Relaxed surfaces of HfRuTe (F-43m)

Miller indices refer to the conventional cell with roughly a = 6.2 Å. A slab's termination, or an adsorbate's site, needn't be the most stable one. Unless it was free, the lattice is the bulk crystal's, which may come from another functional.

A (110) slab (7 Hf, 7 Ru and 7 Te atoms), relaxed in r2SCAN:
21
Lattice="4.4275 0 0 0 6.2614 0 0 0 28.2824" pbc="T T F"
Te 0 3.269 7.302
Hf 0 0.046 7.639
Ru 2.214 1.524 7.682
Hf 2.214 3.08 9.664
Ru 0 4.724 9.727
Te 2.214 6.216 9.754
Ru 2.214 1.548 11.932
Te 0 3.112 11.923
Hf 0 6.25 11.933
Hf 2.214 3.117 14.141
Ru 0 4.679 14.141
Te 2.214 6.243 14.141
Hf 0 6.25 16.349
Ru 2.214 1.548 16.351
Te 0 3.112 16.359
Te 2.214 6.216 18.529
Hf 2.214 3.08 18.618
Ru 0 4.724 18.555
Hf 0 0.046 20.644
Ru 2.214 1.524 20.6
Te 0 3.269 20.98

A (111) slab (4 Hf, 4 Ru and 4 Te atoms), relaxed in r2SCAN with the first 6 atoms held:
12
Lattice="4.4275 0 0 -2.2137 3.8343 0 0 0 27.6525" pbc="T T F"
Te 2.214 1.278 11.115
Ru 0 0 12.019
Hf 0 2.556 12.923
Te 0 0 14.73
Ru 0 2.556 15.634
Hf 2.214 1.278 16.538
Te 0 2.556 7.63
Ru 2.214 1.278 8.454
Hf 0 0 9.297
Te 0 2.556 18.344
Ru 2.214 1.278 19.226
Hf 0 0 20.131

A (331) slab (10 Hf, 10 Ru and 10 Te atoms), relaxed in r2SCAN with the first 12 atoms held:
30
Lattice="4.4275 0 0 2.2137 9.6494 0 0 0 28.6464" pbc="T T F"
Te 4.427 4.063 11.809
Ru 2.214 2.539 12.168
Hf 4.427 1.016 12.528
Te 2.214 7.618 13.246
Ru 4.427 6.094 13.605
Hf 2.214 4.571 13.964
Te 2.214 1.524 14.682
Ru 0 0 15.041
Hf 4.427 8.126 15.401
Te 4.427 5.079 16.119
Ru 2.214 3.555 16.478
Hf 4.427 2.031 16.837
Te 4.427 2.915 7.509
Ru 2.214 1.473 8.04
Hf 2.214 9.615 8.342
Te 2.214 6.638 8.819
Ru 4.427 5.026 9.331
Hf 2.214 3.539 9.632
Te 2.214 0.476 10.437
Ru 2.214 8.655 10.741
Hf 4.427 7.053 11.036
Te 2.214 8.603 17.555
Ru 4.427 7.148 17.921
Hf 2.214 5.562 18.328
Te 2.214 2.478 18.943
Ru 4.427 1.001 19.314
Hf 4.427 9.113 19.728
Ru 2.214 4.45 20.607
Te 4.427 6.224 20.592
Hf 4.427 3.03 20.978

A (100) slab (10 Hf, 10 Ru and 10 Te atoms), relaxed in r2SCAN:
30
Lattice="6.2614 0 0 0 6.2614 0 0 0 30.6535" pbc="T T F"
Ru 1.565 4.696 7.868
Te 3.275 0.144 8.914
Te 6.117 2.986 8.914
Hf 3.031 3.23 9.156
Hf 0.099 6.162 9.156
Ru 1.565 1.565 10.664
Ru 4.696 4.696 10.664
Hf 3.132 0.001 12.161
Te 6.259 0.002 12.222
Te 3.133 3.128 12.222
Hf 6.26 3.13 12.161
Ru 4.696 1.565 13.758
Ru 1.565 4.696 13.758
Hf 0.001 0 15.327
Te 3.131 0 15.327
Te -0.001 3.131 15.327
Hf 3.129 3.131 15.327
Ru 1.565 1.565 16.895
Ru 4.696 4.696 16.895
Te 3.133 3.133 18.432
Te 6.259 6.259 18.432
Hf 6.26 3.132 18.493
Hf 3.132 6.26 18.493
Ru 4.696 1.565 19.989
Ru 1.565 4.696 19.989
Hf 0.099 0.099 21.497
Hf 3.031 3.031 21.497
Te 6.117 3.275 21.739
Te 3.275 6.117 21.739
Ru 1.565 1.565 22.786
